Relaxed point defects in TaLi3O4 (C2/c)

Each is one defect in a periodic cell, named by the atoms that it adds and removes. Nearby atoms may have rearranged, and its site needn't be the most stable one. Unless it was free, the lattice is the bulk crystal's, which may come from another functional.

Mg in place of one Li atom (Li47MgO64Ta16, charge -1), loosely relaxed in r2SCAN:
128
Lattice="-4.2608 0 -8.2612 8.4814 -8.495 -0.0033 -8.4814 -8.495 0.0033" pbc="T T T"
O -4.322 -16.042 -7.306
O -8.485 -11.83 -7.32
O -0.02 -11.751 -7.349
Li -6.314 -11.742 -7.313
O -4.221 -11.58 -7.286
O 1.997 -9.515 -7.303
Li -10.629 -7.576 -7.279
O -4.225 -7.571 -7.323
Li -2.119 -7.447 -7.337
O -0.018 -7.355 -7.313
O -8.492 -7.321 -7.264
Li -6.341 -3.261 -7.341
O -4.3 -3.093 -7.276
O -6.486 -13.81 -7.173
Li -4.436 -13.658 -7.239
Ta -4.09 -9.697 -7.226
O -2.179 -9.56 -7.182
O -10.773 -9.549 -7.161
Li -8.824 -9.371 -7.193
Mg -0.067 -9.446 -7.213
Ta -8.371 -5.448 -7.207
Ta 0.115 -5.444 -7.238
O -6.49 -5.303 -7.172
Li -4.441 -5.097 -7.232
O -2.006 -13.764 -7.122
Li -2.137 -11.72 -7.145
O -6.203 -9.555 -7.132
Li -6.371 -7.449 -7.141
Li 2.117 -7.4 -7.143
O -2.007 -5.322 -7.132
Li -2.208 -3.072 -7.128
Ta -4.327 -1.199 -7.132
O -0.139 -13.765 -5.26
O -4.362 -9.551 -5.262
O -0.138 -5.314 -5.271
Li -0.021 -3.194 -5.268
O -4.153 -13.788 -5.215
Li 0.05 -11.602 -5.202
Ta -6.519 -9.698 -5.166
Ta 2.195 -9.704 -5.247
O -8.393 -9.571 -5.225
O 0.1 -9.548 -5.246
Li -4.261 -7.453 -5.249
Li 4.262 -7.435 -5.221
Ta -2.269 -5.465 -5.163
O -4.15 -5.327 -5.22
Li 2.287 -5.153 -5.152
Li -6.189 -5.104 -5.158
Li -2.139 -0.893 -5.209
O -2.135 -15.796 -5.098
Ta -2.275 -13.917 -5.148
O -2.152 -11.787 -5.051
Li -4.308 -11.732 -5.067
O -6.379 -11.585 -5.115
O 2.135 -11.591 -5.112
O 4.294 -9.509 -5.087
Li -1.923 -9.367 -5.123
O -6.379 -7.572 -5.069
O 2.149 -7.551 -5.086
Li -8.572 -7.521 -5.062
O -2.145 -7.346 -5.105
Li -4.278 -3.259 -5.076
O -2.133 -3.338 -5.062
Li -0.032 -7.552 -5.041
Li 0.049 -13.762 -3.155
O -2.111 -13.654 -3.19
Li -4.206 -9.498 -3.173
Li 0.091 -9.546 -3.173
Li 4.29 -9.477 -3.16
O -6.348 -9.43 -3.205
O -6.348 -5.419 -3.162
O 2.122 -5.429 -3.154
Li 0.077 -5.275 -3.189
O -2.114 -5.2 -3.197
Li -2.294 -16.123 -3.113
Li -6.545 -11.893 -3.098
Li 1.914 -11.845 -3.137
Ta -1.976 -11.523 -3.085
O -2.122 -9.645 -3.134
O 2.146 -9.383 -3.145
Li -2.302 -7.621 -3.085
Ta -6.233 -7.305 -3.088
Ta 2.273 -7.346 -3.11
Ta -1.958 -3.053 -3.104
O -2.087 -1.177 -3.116
Li -4.27 -13.795 -3.002
O -4.121 -11.681 -2.985
O -0.098 -11.676 -3.042
Li -8.47 -9.547 -2.991
O -8.353 -7.436 -3.012
O -4.345 -7.436 -3.032
O 0.114 -7.429 -3.003
O 4.16 -7.397 -3.03
Li -4.242 -5.333 -3.037
O -4.116 -3.22 -3.021
O -0.086 -3.202 -3.048
Li 2.085 -9.557 -1.182
O -2.269 -3.229 -1.15
Li -2.103 -13.801 -1.13
O -2.253 -11.687 -1.121
O 2.195 -11.708 -1.116
Ta 4.071 -11.594 -1.092
Li 4.442 -7.547 -1.08
O -6.492 -7.425 -1.122
O -2.026 -7.438 -1.07
O 1.982 -7.427 -1.126
O 6.434 -7.402 -1.126
Li -2.12 -5.304 -1.119
O 2.206 -3.193 -1.085
Ta -0.163 -15.848 -1.027
O -0.014 -13.927 -0.98
Li 0.177 -11.901 -1.035
Ta -4.402 -11.53 -1.023
O 4.19 -9.683 -0.985
Li 6.346 -9.501 -1.011
Li -4.08 -7.639 -1.015
Ta -0.139 -7.3 -1.042
O -0.026 -5.415 -0.97
Li 2.053 -5.26 -0.978
Li 0.18 -3.33 -1.004
O -0.034 -0.892 -0.982
Li 2.025 -13.785 -0.94
O -4.256 -9.656 -0.947
Li -6.47 -9.549 -0.943
Li -2.167 -9.501 -0.931
O 0.001 -9.428 -0.925
O -4.269 -5.178 -0.925
O 4.221 -5.183 -0.937
